Relaxed structures: P3121 AlPO4(10-10) on Pmc21 AlGaN2(100) [wurtzite (11-20)]

1 cell of AlPO4(10-10) on 2 of AlGaN2(100), with [1-210] along [001]; the film is strained by +4.0% and −0.1% in the plane and −1.7% along its normal. The learned potential PET-MAD placed the film on the substrate, for up to three pairs of terminations. DFT then relaxed up to 6 Å on each side of the interface, with the rest of the substrate held and the rest of the film rigid, and the same atoms of each slab alone.

The interface (39 Al, 24 Ga, 48 N, 60 O and 15 P atoms), relaxed in r2SCAN+rVV10:
186
Lattice="5.0877 0 0 0 10.8702 0 0 0 56" pbc="T T F"
N 0.616 0.947 7.182
N 3.158 4.485 7.182
N 0.616 6.382 7.182
N 3.158 9.92 7.182
Ga 2.424 0.736 7.362
Ga 4.968 4.695 7.362
Ga 2.424 6.171 7.362
Ga 4.968 10.13 7.362
Al 0.004 1.836 8.69
N 3.204 1.845 8.714
N 0.656 3.588 8.716
Al 2.545 3.597 8.689
Al 0.004 7.271 8.69
N 3.204 7.28 8.714
N 0.656 9.024 8.716
Al 2.545 9.032 8.689
Ga 2.541 0.906 10.315
N 0.579 0.953 10.292
N 3.122 4.481 10.291
Ga 5.083 4.528 10.316
Ga 2.541 6.341 10.315
N 0.579 6.388 10.292
N 3.122 9.916 10.291
Ga 5.083 9.963 10.316
Al 5.086 1.818 11.866
N 3.194 1.85 11.865
N 0.649 3.585 11.865
Al 2.541 3.617 11.866
N 3.194 7.285 11.865
Al 5.086 7.253 11.866
N 0.649 9.02 11.865
Al 2.541 9.052 11.866
N 0.58 0.944 13.434
Ga 2.542 0.915 13.434
N 3.124 4.491 13.434
Ga 5.086 4.52 13.434
N 0.58 6.379 13.434
Ga 2.542 6.35 13.434
N 3.124 9.926 13.434
Ga 5.086 9.955 13.434
Al 0 1.816 15.005
N 3.199 1.854 15.005
N 0.655 3.581 15.005
Al 2.544 3.619 15.005
Al 0 7.251 15.005
N 3.199 7.289 15.005
N 0.655 9.017 15.005
Al 2.544 9.054 15.005
N 0.58 0.944 16.576
Ga 2.542 0.915 16.576
N 3.124 4.491 16.576
Ga 5.086 4.52 16.576
N 0.58 6.379 16.576
Ga 2.542 6.35 16.576
N 3.124 9.926 16.576
Ga 5.086 9.955 16.576
Al 0 1.816 18.146
N 3.199 1.854 18.146
N 0.655 3.581 18.146
Al 2.544 3.619 18.146
Al 0 7.251 18.146
N 3.199 7.289 18.146
N 0.655 9.017 18.146
Al 2.544 9.054 18.146
N 0.586 0.937 19.719
Ga 2.546 0.92 19.719
Ga 0.001 4.514 19.723
N 3.131 4.498 19.708
Ga 2.547 6.348 19.712
N 0.59 6.373 19.71
N 3.134 9.931 19.708
Ga 0.005 9.955 19.724
Al 0.002 1.819 21.29
N 3.197 1.854 21.278
N 0.652 3.59 21.295
Al 2.545 3.624 21.268
Al 0.005 7.239 21.269
N 3.205 7.283 21.273
N 0.666 9.013 21.322
Al 2.564 9.05 21.263
N 3.131 4.519 22.845
N 0.609 6.36 22.849
N 3.155 9.952 22.823
N 0.592 0.932 22.871
Ga 2.552 0.942 22.896
Ga 5.086 4.496 22.929
Ga 2.564 6.355 22.89
Ga 0.017 9.984 22.882
Al 2.421 3.486 24.216
Al 5.005 7.335 24.23
Al 2.577 8.974 24.27
N 3.201 1.901 24.392
Al 5.009 1.908 24.364
N 3.246 7.32 24.382
N 0.657 3.576 24.452
N 0.713 8.963 24.532
O 2.663 10.31 25.686
O 0.009 0.599 25.757
Al 0.902 9.629 26.253
P 3.821 0.087 26.502
O 4.499 9.832 27.29
O 3.216 1.145 27.436
O 1.703 8.598 27.39
O 3.265 6.588 27.682
P 2.267 7.474 28.279
O 1.025 6.746 28.877
Al 2.733 1.364 29.046
O 1.035 0.85 29.181
O 2.861 8.265 29.535
O 2.933 2.9 29.739
O 3.818 0.093 30.114
O 3.972 5.116 30.18
Al 0.395 5.991 30.255
P 0.291 0.403 30.441
P 2.945 4.133 30.68
Al 2.72 9.42 30.725
O 1.558 4.739 30.796
O 1.055 10.074 31
O 0.274 1.553 31.43
O 0.169 7.222 31.524
O 3.358 3.596 32.067
O 3.472 8.889 32.198
Al 4.356 2.289 32.649
P 4.357 7.725 32.648
O 3.478 6.557 33.1
O 3.361 0.978 33.23
O 0.165 8.226 33.777
O 0.258 2.942 33.918
O 1.23 5.211 34.368
O 1.432 10.768 34.364
P 2.837 0.46 34.568
Al 2.826 5.892 34.567
P 0.293 4.12 34.897
Al 0.282 9.56 34.898
O 3.977 4.684 35.103
O 3.771 10.238 35.1
O 2.802 1.641 35.544
O 2.709 7.228 35.684
O 0.814 3.596 36.234
O 0.928 8.889 36.365
Al 1.813 2.289 36.816
P 1.813 7.725 36.815
O 0.934 6.557 37.267
O 0.817 0.978 37.397
O 2.709 8.226 37.944
O 2.802 2.942 38.085
O 3.774 5.211 38.535
O 3.976 10.768 38.531
P 0.293 0.46 38.735
Al 0.282 5.892 38.734
P 2.837 4.12 39.063
Al 2.826 9.56 39.065
O 1.433 4.684 39.27
O 1.227 10.238 39.267
O 0.259 1.641 39.711
O 0.165 7.228 39.851
O 3.358 3.596 40.401
O 3.472 8.889 40.531
Al 4.356 2.289 40.982
P 4.357 7.725 40.982
O 3.478 6.557 41.433
O 3.361 0.978 41.563
O 0.156 8.203 42.127
O 0.209 2.97 42.296
O 1.132 5.268 42.658
O 1.471 10.7 42.665
P 2.856 0.408 42.888
Al 2.754 5.987 42.913
P 0.225 4.181 43.223
Al 0.332 9.497 43.298
O 3.846 4.622 43.509
O 3.857 10.29 43.453
O 2.747 1.598 43.878
O 2.705 7.272 44.027
O 0.845 3.727 44.582
O 1.025 8.957 44.762
Al 2.32 2.859 44.902
P 1.871 7.759 45.273
O 0.8 6.601 45.439
O 2.891 2.936 46.469
O 2.666 8.011 46.473
Al 0.385 5.541 46.684
O 3.829 5.166 46.796
P 2.975 4.093 47.567
O 1.535 4.69 47.579
O 3.514 3.645 48.837

The strained slab of P3121 AlPO4(10-10) alone (15 Al, 60 O and 15 P atoms), relaxed in r2SCAN+rVV10:
90
Lattice="5.0877 0 0 0 10.8702 0 0 0 38.4" pbc="T T F"
O 3.459 1.191 7.306
P 3.296 0.351 8.474
O 4.165 9.914 8.527
O 1.832 10.788 8.819
Al 0.646 9.607 9.13
O 1.667 8.075 9.318
O 3.703 1.094 9.85
P 1.397 8.024 10.817
O 0.347 9.153 10.943
O 0.921 6.637 11.244
Al 2.866 1.349 11.269
O 1.192 0.84 11.556
O 2.607 8.39 11.743
O 2.984 2.882 12.047
O 3.945 0.076 12.496
O 3.887 5.154 12.497
Al 0.372 5.875 12.681
P 0.417 0.416 12.797
P 2.941 4.074 13.002
Al 2.826 9.508 13.039
O 1.525 4.63 13.142
O 1.199 10.155 13.47
O 0.343 1.615 13.736
O 0.215 7.197 13.838
O 3.407 3.582 14.381
O 3.521 8.875 14.512
Al 4.406 2.274 14.963
P 4.406 7.71 14.963
O 3.527 6.542 15.414
O 3.411 0.964 15.544
O 0.214 8.212 16.091
O 0.307 2.928 16.232
O 1.279 5.196 16.682
O 1.482 10.753 16.678
P 2.886 0.445 16.883
Al 2.876 5.878 16.881
P 0.342 4.106 17.211
Al 0.331 9.545 17.212
O 4.026 4.67 17.417
O 3.82 10.224 17.414
O 2.852 1.626 17.858
O 2.758 7.214 17.998
O 0.863 3.582 18.548
O 0.977 8.875 18.679
Al 1.862 2.274 19.13
P 1.862 7.71 19.129
O 0.983 6.542 19.581
O 0.867 0.964 19.711
O 2.758 8.212 20.258
O 2.851 2.928 20.399
O 3.823 5.196 20.849
O 4.025 10.753 20.845
P 0.343 0.445 21.049
Al 0.332 5.878 21.048
P 2.886 4.106 21.377
Al 2.875 9.545 21.379
O 1.482 4.67 21.584
O 1.277 10.224 21.581
O 0.308 1.626 22.025
O 0.214 7.214 22.165
O 3.407 3.582 22.715
O 3.521 8.875 22.846
Al 4.406 2.274 23.296
P 4.406 7.71 23.296
O 3.527 6.542 23.747
O 3.411 0.964 23.877
O 0.206 8.189 24.441
O 0.259 2.955 24.61
O 1.181 5.254 24.972
O 1.521 10.686 24.979
P 2.906 0.394 25.202
Al 2.804 5.972 25.227
P 0.274 4.166 25.537
Al 0.381 9.483 25.612
O 3.895 4.607 25.823
O 3.907 10.275 25.767
O 2.796 1.583 26.192
O 2.755 7.257 26.341
O 0.894 3.712 26.896
O 1.074 8.942 27.076
Al 2.369 2.844 27.216
P 1.92 7.744 27.587
O 0.849 6.586 27.753
O 2.94 2.921 28.784
O 2.716 7.996 28.787
Al 0.434 5.526 28.998
O 3.879 5.152 29.11
P 3.024 4.078 29.881
O 1.584 4.675 29.893
O 3.563 3.631 31.151

The interface (39 Al, 24 Ga, 48 N, 60 O and 15 P atoms), relaxed in r2SCAN+rVV10:
186
Lattice="5.0877 0 0 0 10.8702 0 0 0 56" pbc="T T F"
N 3.234 1.844 7.214
N 0.689 3.591 7.214
N 3.234 7.279 7.214
N 0.689 9.027 7.214
Al 4.994 1.993 7.426
Al 2.449 3.441 7.429
Al 4.994 7.428 7.426
Al 2.449 8.876 7.429
Ga 2.554 0.9 8.73
Ga 0.01 4.534 8.732
Ga 2.554 6.335 8.73
Ga 0.01 9.969 8.732
N 0.597 0.937 8.782
N 3.14 4.497 8.784
N 0.597 6.372 8.782
N 3.14 9.932 8.784
N 3.195 1.842 10.348
N 0.65 3.593 10.348
N 3.195 7.277 10.348
N 0.65 9.028 10.348
Al 0.003 1.819 10.373
Al 2.546 3.615 10.373
Al 0.003 7.254 10.373
Al 2.546 9.05 10.373
N 0.588 0.94 11.925
Ga 2.547 0.913 11.922
Ga 0.003 4.521 11.922
N 3.132 4.494 11.926
Ga 2.547 6.348 11.922
N 0.588 6.375 11.925
N 3.132 9.929 11.926
Ga 0.003 9.956 11.922
Al 0 1.816 13.491
N 3.199 1.854 13.491
N 0.655 3.581 13.491
Al 2.544 3.619 13.491
Al 0 7.251 13.491
N 3.199 7.289 13.491
N 0.655 9.017 13.491
Al 2.544 9.054 13.491
N 0.58 0.944 15.061
Ga 2.542 0.915 15.061
N 3.124 4.491 15.061
Ga 5.086 4.52 15.061
N 0.58 6.379 15.061
Ga 2.542 6.35 15.061
N 3.124 9.926 15.061
Ga 5.086 9.955 15.061
Al 0 1.816 16.632
N 3.199 1.854 16.632
N 0.655 3.581 16.632
Al 2.544 3.619 16.632
Al 0 7.251 16.632
N 3.199 7.289 16.632
N 0.655 9.017 16.632
Al 2.544 9.054 16.632
N 0.58 0.944 18.203
Ga 2.542 0.915 18.203
N 3.124 4.491 18.203
Ga 5.086 4.52 18.203
N 0.58 6.379 18.203
Ga 2.542 6.35 18.203
N 3.124 9.926 18.203
Ga 5.086 9.955 18.203
Al 0.008 1.818 19.785
N 3.204 1.849 19.772
N 0.654 3.583 19.779
Al 2.545 3.619 19.772
Al 0.001 7.244 19.778
N 3.199 7.287 19.767
N 0.657 9.017 19.772
Al 2.548 9.051 19.768
Ga 2.559 0.916 21.331
N 3.126 4.486 21.327
Ga 2.542 6.341 21.324
N 0.583 6.377 21.343
N 3.136 9.931 21.325
Ga 0.002 9.956 21.323
N 0.596 0.945 21.379
Ga 5.085 4.516 21.359
N 3.228 1.874 22.913
Al 2.544 3.645 22.944
N 3.21 7.306 22.895
N 0.691 9.001 22.905
Al 2.574 9.045 22.92
Al 0.026 1.844 22.96
N 0.659 3.582 22.95
Al 0 7.234 22.956
Ga 2.582 0.799 24.325
Ga 2.399 6.234 24.27
Ga 5.019 10.017 24.288
N 3.128 4.575 24.398
Ga 4.981 4.64 24.425
N 3.205 9.939 24.41
N 0.653 0.884 24.541
N 0.586 6.384 24.478
O 2.594 2.155 25.925
O 5.009 3.303 25.94
Al 0.884 1.407 26.333
P 3.783 2.765 26.73
O 1.701 10.866 27.069
O 4.522 1.609 27.436
O 3.127 3.819 27.632
P 2.094 10.501 28.514
O 3.504 9.989 28.695
Al 2.265 4.238 29.059
O 1.023 9.584 29.071
O 0.574 3.682 29.235
O 1.979 1.008 29.263
O 2.265 5.804 29.665
Al 4.683 9.074 29.977
O 3.344 7.943 30.122
O 3.304 3.098 30.229
P 4.863 3.414 30.518
P 2.239 7.051 30.626
O 0.856 7.652 30.692
Al 2.104 1.688 30.8
O 0.468 2.26 31.232
O 4.826 4.649 31.382
O 4.555 10.181 31.413
O 2.698 6.514 32.009
O 2.812 0.937 32.14
Al 3.697 5.206 32.59
P 3.697 10.642 32.59
O 2.818 9.475 33.041
O 2.702 3.896 33.171
O 4.593 0.274 33.718
O 4.686 5.86 33.859
O 0.773 2.816 34.305
O 0.57 8.129 34.309
P 2.178 3.378 34.51
Al 2.167 8.81 34.508
Al 4.71 1.607 34.84
P 4.721 7.038 34.838
O 3.112 2.286 35.041
O 3.317 7.602 35.044
O 2.143 4.558 35.486
O 2.049 10.146 35.626
O 0.154 6.514 36.175
O 0.269 0.937 36.306
Al 1.153 5.206 36.757
P 1.153 10.642 36.757
O 0.274 9.475 37.208
O 0.158 3.896 37.338
O 2.049 0.274 37.885
O 2.142 5.86 38.026
O 3.316 2.816 38.472
O 3.114 8.129 38.476
P 4.721 3.378 38.676
Al 4.71 8.81 38.675
Al 2.166 1.607 39.007
P 2.177 7.038 39.005
O 0.568 2.286 39.208
O 0.773 7.602 39.211
O 4.687 4.558 39.652
O 4.593 10.146 39.792
O 2.698 6.514 40.342
O 2.812 0.937 40.473
Al 3.697 5.206 40.924
P 3.697 10.642 40.923
O 2.818 9.475 41.375
O 2.702 3.896 41.505
O 4.585 0.251 42.069
O 4.638 5.887 42.238
O 0.812 2.748 42.607
O 0.472 8.186 42.599
P 2.197 3.326 42.829
Al 2.095 8.905 42.854
Al 4.76 1.545 43.24
P 4.653 7.098 43.164
O 3.198 2.338 43.395
O 3.186 7.539 43.45
O 2.088 4.515 43.819
O 2.046 10.189 43.968
O 0.185 6.645 44.523
O 0.365 1.004 44.703
Al 1.66 5.777 44.843
P 1.211 10.677 45.215
O 0.141 9.518 45.38
O 2.007 0.058 46.414
O 2.231 5.854 46.411
Al 4.813 8.459 46.625
O 3.17 8.084 46.738
P 2.315 7.01 47.509
O 0.876 7.608 47.52
O 2.854 6.563 48.779
